Relaxed crystal structures

Ge3WN4 (P63/mmc), relaxed in r2SCAN:
{"group": "P6_3/mmc", "cell": {"a": 2.979, "c": 30.591}, "sites": [["Ge", "2a", 0, 0, 0], ["Ge", "4e", 0, 0, 0.1494], ["W", "2c", "1/3", "2/3", 0.25], ["N", "4e", 0, 0, 0.21], ["N", "4f", "1/3", "2/3", 0.6298]]}

Ge3WN4 (P63), relaxed in r2SCAN:
{"group": "P6_3", "cell": {"a": 8.36, "c": 5.108}, "sites": [["W", "2b", "1/3", "2/3", 0], ["N", "2b", "1/3", "2/3", 0.3714], ["N", "6c", 0.4412, 0.539, 0.8591], ["Ge", "6c", 0.323, 0.4188, 0.5212]]}

Ge3WN4 (P-3m1), relaxed in r2SCAN:
{"group": "P-3m1", "cell": {"a": 2.991, "c": 130.895}, "sites": [["Ge", "2c", 0, 0, 0.0101], ["Ge", "2c", 0, 0, 0.0303], ["Ge", "2c", 0, 0, 0.05], ["Ge", "2c", 0, 0, 0.07], ["Ge", "2c", 0, 0, 0.0897], ["W", "2c", 0, 0, 0.1453], ["N", "2d", "1/3", "2/3", 0.136], ["N", "2d", "1/3", "2/3", 0.1546], ["Ge", "2d", "1/3", "2/3", 0.1218], ["Ge", "2d", "1/3", "2/3", 0.1688], ["N", "2d", "2/3", "1/3", 0.1173], ["N", "2d", "2/3", "1/3", 0.1733], ["W", "2c", 0, 0, 0.2241], ["N", "2d", "2/3", "1/3", 0.2148], ["N", "2d", "2/3", "1/3", 0.2334], ["Ge", "2d", "2/3", "1/3", 0.2006], ["Ge", "2d", "2/3", "1/3", 0.2476], ["N", "2d", "1/3", "2/3", 0.1961], ["N", "2d", "1/3", "2/3", 0.2521], ["W", "2c", 0, 0, 0.3029], ["N", "2d", "1/3", "2/3", 0.2936], ["N", "2d", "1/3", "2/3", 0.3122], ["Ge", "2d", "1/3", "2/3", 0.2794], ["Ge", "2d", "1/3", "2/3", 0.3264], ["N", "2d", "2/3", "1/3", 0.2749], ["N", "2d", "2/3", "1/3", 0.3309], ["W", "2c", 0, 0, 0.3817], ["N", "2d", "2/3", "1/3", 0.3724], ["N", "2d", "2/3", "1/3", 0.3911], ["Ge", "2d", "2/3", "1/3", 0.3583], ["Ge", "2d", "2/3", "1/3", 0.4052], ["N", "2d", "1/3", "2/3", 0.3537], ["N", "2d", "1/3", "2/3", 0.4098], ["W", "2c", 0, 0, 0.4606], ["N", "2d", "1/3", "2/3", 0.4513], ["N", "2d", "1/3", "2/3", 0.4699], ["Ge", "2d", "1/3", "2/3", 0.4371], ["Ge", "2d", "1/3", "2/3", 0.4841], ["N", "2d", "2/3", "1/3", 0.4326], ["N", "2d", "2/3", "1/3", 0.4886]]}

Ge3WN4 (Pmc21), relaxed in r2SCAN:
{"group": "Pmc2_1", "cell": {"a": 65.095, "b": 2.993, "c": 5.209}, "sites": [["Ge", "2a", 0, 0.0336, 0], ["Ge", "4c", 0.0373, 0.4616, -0.0001], ["Ge", "4c", 0.072, -0.024, -0.0002], ["W", "4c", 0.1837, 0.25, 0.1465], ["N", "4c", 0.165, 0.25, 0.4797], ["N", "4c", 0.2024, 0.25, 0.4797], ["Ge", "4c", 0.1365, 0.25, 0.4792], ["Ge", "4c", 0.2309, 0.25, 0.4791], ["N", "4c", 0.1275, 0.2501, 0.812], ["N", "4c", 0.2399, 0.25, 0.8119], ["W", "4c", 0.3419, 0.25, 0.1449], ["N", "4c", 0.3232, 0.25, 0.8117], ["N", "4c", 0.3605, 0.25, 0.8117], ["Ge", "4c", 0.2947, 0.25, 0.8123], ["Ge", "4c", 0.389, 0.25, 0.8123], ["N", "4c", 0.2856, 0.25, 0.4795], ["N", "4c", 0.3981, 0.25, 0.4795], ["W", "2b", 0.5, 0.25, 0.1465], ["N", "4c", 0.4813, 0.25, 0.4797], ["Ge", "4c", 0.4528, 0.25, 0.479], ["N", "4c", 0.4438, 0.25, 0.8118]]}

Ge3WN4 (P-1), relaxed in r2SCAN:
{"group": "P-1", "cell": {"a": 5.197, "b": 5.981, "c": 29.542, "alpha": 90.79, "beta": 94.26, "gamma": 89.84}, "sites": [["Ge", "2i", 0.1616, 0.9224, 0.0293], ["Ge", "2i", 0.5942, 0.3351, 0.0216], ["Ge", "2i", 0.3204, 0.232, 0.0845], ["Ge", "2i", 0.0225, 0.5298, 0.0459], ["W", "2i", -0.0735, -0.012, 0.325], ["W", "2i", -0.0735, 0.4879, 0.325], ["W", "2i", 0.4264, 0.2379, 0.325], ["W", "2i", 0.4265, 0.7379, 0.325], ["N", "2i", 0.2422, -0.0148, 0.2836], ["N", "2i", 0.2422, 0.4853, 0.2836], ["N", "2i", 0.7422, 0.2352, 0.2837], ["N", "2i", 0.7425, 0.7353, 0.2837], ["N", "2i", 0.2772, -0.0092, 0.3663], ["N", "2i", 0.2772, 0.4908, 0.3663], ["N", "2i", 0.7771, 0.2408, 0.3664], ["N", "2i", 0.7772, 0.7408, 0.3664], ["Ge", "2i", 0.2152, -0.0187, 0.2206], ["Ge", "2i", 0.2152, 0.4813, 0.2206], ["Ge", "2i", 0.715, 0.2313, 0.2207], ["Ge", "2i", 0.7156, 0.7314, 0.2208], ["Ge", "2i", 0.3033, -0.0046, 0.4293], ["Ge", "2i", 0.3033, 0.4954, 0.4293], ["Ge", "2i", 0.8033, 0.2454, 0.4293], ["Ge", "2i", 0.8033, 0.7454, 0.4293], ["N", "2i", 0.5399, -0.02, 0.2006], ["N", "2i", 0.5399, 0.4806, 0.2006], ["N", "2i", 0.0394, 0.2302, 0.2006], ["N", "2i", 0.0396, 0.7302, 0.2004], ["N", "2i", 0.6447, -0.003, 0.4493], ["N", "2i", 0.6447, 0.497, 0.4493], ["N", "2i", 0.1447, 0.247, 0.4493], ["N", "2i", 0.1447, 0.747, 0.4493]]}

Ge3WN4 (P3m1), relaxed in r2SCAN:
{"group": "P3m1", "cell": {"a": 2.987, "c": 13.701}, "sites": [["N", "1c", "2/3", "1/3", 0], ["Ge", "1b", "1/3", "2/3", 0.0425], ["N", "1b", "1/3", "2/3", 0.1787], ["W", "1a", 0, 0, 0.2715], ["N", "1b", "1/3", "2/3", 0.3501], ["Ge", "1c", "2/3", "1/3", 0.5467], ["Ge", "1c", "2/3", "1/3", 0.7349], ["N", "1b", "1/3", "2/3", 0.7853]]}

Ga2GeWN4 (P3m1), relaxed in r2SCAN:
{"group": "P3m1", "cell": {"a": 3.045, "c": 12.887}, "sites": [["N", "1c", "2/3", "1/3", 0], ["Ge", "1b", "1/3", "2/3", 0.0451], ["N", "1b", "1/3", "2/3", 0.1887], ["W", "1a", 0, 0, 0.2822], ["N", "1b", "1/3", "2/3", 0.3807], ["Ga", "1c", "2/3", "1/3", 0.5024], ["Ga", "1c", "2/3", "1/3", 0.7743], ["N", "1b", "1/3", "2/3", 0.7689]]}

Ge3WN4 (P1), relaxed in r2SCAN:
{"group": "P1", "cell": {"a": 5.203, "b": 5.188, "c": 41.394, "alpha": 86.21, "beta": 88.11, "gamma": 120.03}, "sites": [["Ge", "1a", 0.04, 0.01, 0.002], ["Ge", "1a", 1.2731, 0.192, 0.0554], ["Ge", "1a", 0.3439, 1.0533, 0.9043], ["Ge", "1a", 0.5104, -0.0752, 0.002], ["Ge", "1a", 1.2026, 0.6482, 0.0553], ["Ge", "1a", 0.7611, 0.4499, 0.0218], ["Ge", "1a", 0.5224, 0.7989, 0.9441], ["Ge", "1a", -0.1675, 0.5389, 0.9207], ["Ge", "1a", 0.109, 0.2372, 0.9441], ["W", "1a", -0.0331, -0.2125, 0.2308], ["W", "1a", 0.3001, 0.4541, 0.2308], ["W", "1a", 0.6335, 0.1208, 0.2308], ["N", "1a", 0.3208, -0.1865, 0.2013], ["N", "1a", -0.0126, 0.1467, 0.2013], ["N", "1a", 0.6541, 0.4802, 0.2013], ["N", "1a", 0.2794, -0.2384, 0.2604], ["N", "1a", -0.0539, 0.0949, 0.2604], ["N", "1a", 0.6127, 0.4282, 0.2604], ["Ge", "1a", 0.3521, -0.1468, 0.1562], ["Ge", "1a", 0.0185, 0.1863, 0.1563], ["Ge", "1a", 0.6853, 0.52, 0.1563], ["Ge", "1a", 0.2475, -0.278, 0.3055], ["Ge", "1a", -0.0858, 0.0554, 0.3055], ["Ge", "1a", 0.5808, 0.3887, 0.3055], ["N", "1a", 0.6951, -0.1341, 0.1418], ["N", "1a", 0.0281, 0.5324, 0.142], ["N", "1a", 0.3619, 0.1994, 0.1419], ["N", "1a", 0.5706, -0.2903, 0.3197], ["N", "1a", -0.0961, 0.3764, 0.3197], ["N", "1a", 0.2372, 0.043, 0.3197], ["W", "1a", 0.1238, 0.2333, 0.4809], ["W", "1a", 0.4571, 0.9, 0.4809], ["W", "1a", 0.7905, 0.5667, 0.4809], ["N", "1a", 0.8112, 0.2593, 0.4513], ["N", "1a", 0.1446, 0.9259, 0.4513], ["N", "1a", 0.4779, 0.5926, 0.4513], ["N", "1a", 0.7699, 0.2073, 0.5104], ["N", "1a", 0.1032, 0.874, 0.5104], ["N", "1a", 0.4365, 0.5407, 0.5104], ["Ge", "1a", 0.8432, 0.2988, 0.4063], ["Ge", "1a", 0.1765, 0.9654, 0.4063], ["Ge", "1a", 0.5098, 0.6321, 0.4063], ["Ge", "1a", 0.7386, 0.1675, 0.5555], ["Ge", "1a", 0.0719, 0.8342, 0.5555], ["Ge", "1a", 0.4052, 0.5008, 0.5555], ["N", "1a", 0.5201, 0.3112, 0.392], ["N", "1a", 0.1868, 0.6445, 0.392], ["N", "1a", 0.8535, 0.9778, 0.392], ["N", "1a", 0.3955, 0.1548, 0.5697], ["N", "1a", 0.0622, 0.4882, 0.5697], ["N", "1a", 0.7289, 0.8215, 0.5697], ["W", "1a", -0.0515, 0.0121, 0.7309], ["W", "1a", 0.2818, 0.6788, 0.7309], ["W", "1a", 0.615, 0.3454, 0.7309], ["N", "1a", 0.3023, 0.0381, 0.7013], ["N", "1a", -0.031, 0.3714, 0.7013], ["N", "1a", 0.6357, 0.7048, 0.7013], ["N", "1a", 0.261, -0.0138, 0.7605], ["N", "1a", -0.0724, 0.3196, 0.7604], ["N", "1a", 0.5944, 0.6528, 0.7604], ["Ge", "1a", 0.3336, 0.0779, 0.6563], ["Ge", "1a", 0.0003, 0.4112, 0.6563], ["Ge", "1a", 0.667, 0.7446, 0.6563], ["Ge", "1a", 0.2292, -0.0531, 0.8056], ["Ge", "1a", -0.1043, 0.2803, 0.8055], ["Ge", "1a", 0.5626, 0.6135, 0.8055], ["N", "1a", 0.6767, 0.0906, 0.642], ["N", "1a", 0.01, 0.7573, 0.642], ["N", "1a", 0.3434, 0.4239, 0.642], ["N", "1a", 0.5524, -0.0657, 0.8198], ["N", "1a", -0.1145, 0.601, 0.8198], ["N", "1a", 0.2187, 0.2681, 0.8198]]}

Ge3WN4 (P-1), relaxed in r2SCAN:
{"group": "P-1", "cell": {"a": 5.186, "b": 6.008, "c": 27.267, "alpha": 89.54, "beta": 88.95, "gamma": 90}, "sites": [["Ge", "2i", -0.004, 0.0867, 0.0465], ["Ge", "2i", 0.4971, 0.1678, 0.0341], ["Ge", "2i", -0.0045, 0.6678, 0.0341], ["Ge", "2i", 0.4948, 0.5868, 0.0465], ["W", "2i", 0.0178, 0.0069, 0.3112], ["W", "2i", 0.0178, 0.5069, 0.3112], ["W", "2i", 0.5178, 0.2569, 0.3112], ["W", "2i", 0.5178, 0.7569, 0.3112], ["N", "2i", 0.3555, 0.0086, 0.2666], ["N", "2i", 0.3556, 0.5085, 0.2665], ["N", "2i", 0.8556, 0.2585, 0.2666], ["N", "2i", 0.8556, 0.7586, 0.2666], ["N", "2i", 0.347, 0.0053, 0.3558], ["N", "2i", 0.347, 0.5053, 0.3558], ["N", "2i", 0.8469, 0.2553, 0.3558], ["N", "2i", 0.8469, 0.7553, 0.3558], ["Ge", "2i", 0.3625, 0.011, 0.1985], ["Ge", "2i", 0.3626, 0.511, 0.1985], ["Ge", "2i", 0.8626, 0.2609, 0.1985], ["Ge", "2i", 0.8626, 0.7611, 0.1985], ["Ge", "2i", 0.3408, 0.0028, 0.4239], ["Ge", "2i", 0.3408, 0.5028, 0.4239], ["Ge", "2i", 0.8408, 0.2528, 0.4239], ["Ge", "2i", 0.8408, 0.7528, 0.4239], ["N", "2i", 0.6982, 0.0118, 0.1769], ["N", "2i", 0.6986, 0.5118, 0.1769], ["N", "2i", 0.1983, 0.2618, 0.1768], ["N", "2i", 0.1984, 0.7618, 0.1768], ["N", "2i", 0.6725, 0.002, 0.4454], ["N", "2i", 0.6725, 0.502, 0.4454], ["N", "2i", 0.1725, 0.252, 0.4454], ["N", "2i", 0.1725, 0.752, 0.4454]]}

Ge3WN4 (P-1), relaxed in r2SCAN:
{"group": "P-1", "cell": {"a": 5.99, "b": 6, "c": 29.627, "alpha": 89.34, "beta": 90.25, "gamma": 120.1}, "sites": [["Ge", "2i", 0.3661, 0.7219, 0.0867], ["Ge", "2i", 0.2679, 0.3801, 0.0233], ["Ge", "2i", 0.7871, 0.9951, 0.0462], ["Ge", "2i", 0.1407, 0.8858, 0.0361], ["W", "2i", 0.0013, 0.0107, 0.3261], ["W", "2i", 0.5013, 0.0106, 0.3261], ["W", "2i", 0.0014, 0.5107, 0.3261], ["W", "2i", 0.5013, 0.5107, 0.3261], ["N", "2i", 0.3351, 0.6799, 0.2849], ["N", "2i", 0.8351, 0.6798, 0.2851], ["N", "2i", 0.3352, 0.1799, 0.285], ["N", "2i", 0.8351, 0.1799, 0.285], ["N", "2i", 0.3344, 0.6748, 0.3672], ["N", "2i", 0.8344, 0.6748, 0.3672], ["N", "2i", 0.3344, 0.1748, 0.3672], ["N", "2i", 0.8344, 0.1748, 0.3672], ["Ge", "2i", 0.3361, 0.6838, 0.2222], ["Ge", "2i", 0.836, 0.6837, 0.2225], ["Ge", "2i", 0.3361, 0.1839, 0.2224], ["Ge", "2i", 0.8361, 0.1839, 0.2224], ["Ge", "2i", 0.3342, 0.671, 0.4298], ["Ge", "2i", 0.8341, 0.671, 0.4298], ["Ge", "2i", 0.3342, 0.171, 0.4298], ["Ge", "2i", 0.8341, 0.171, 0.4298], ["N", "2i", 0.6699, 0.3519, 0.2023], ["N", "2i", 0.1697, 0.3515, 0.2024], ["N", "2i", 0.6703, 0.8519, 0.2024], ["N", "2i", 0.1696, 0.8519, 0.2024], ["N", "2i", 0.6676, 0.3366, 0.4497], ["N", "2i", 0.1676, 0.3366, 0.4497], ["N", "2i", 0.6676, 0.8366, 0.4497], ["N", "2i", 0.1676, 0.8366, 0.4497]]}

Ge3WN4 (C2/c), relaxed in r2SCAN:
{"group": "C2/c", "cell": {"a": 106.634, "b": 2.991, "c": 5.204, "beta": 88.05}, "sites": [["Ge", "8f", 0.0195, 0.25, 0.5693], ["Ge", "8f", 0.0771, 0.25, 0.5291], ["Ge", "8f", 0.1192, 0.25, 0.4898], ["Ge", "8f", 0.1769, 0.25, 0.4497], ["Ge", "8f", 0.2167, 0.0275, 0.5235], ["Ge", "8f", 0.2379, 0.4316, 1.0086], ["W", "8f", 0.0483, 0.25, 0.2166], ["W", "8f", 0.148, 0.25, 0.8024], ["N", "8f", 0.014, 0.25, 0.906], ["N", "8f", 0.0369, 0.25, 0.5577], ["N", "8f", 0.0597, 0.25, 0.5418], ["N", "8f", 0.0827, 0.25, 0.8581], ["N", "8f", 0.1136, 0.25, 0.1609], ["N", "8f", 0.1366, 0.25, 0.4772], ["N", "8f", 0.1594, 0.25, 0.4612], ["N", "8f", 0.1824, 0.25, 0.113]]}
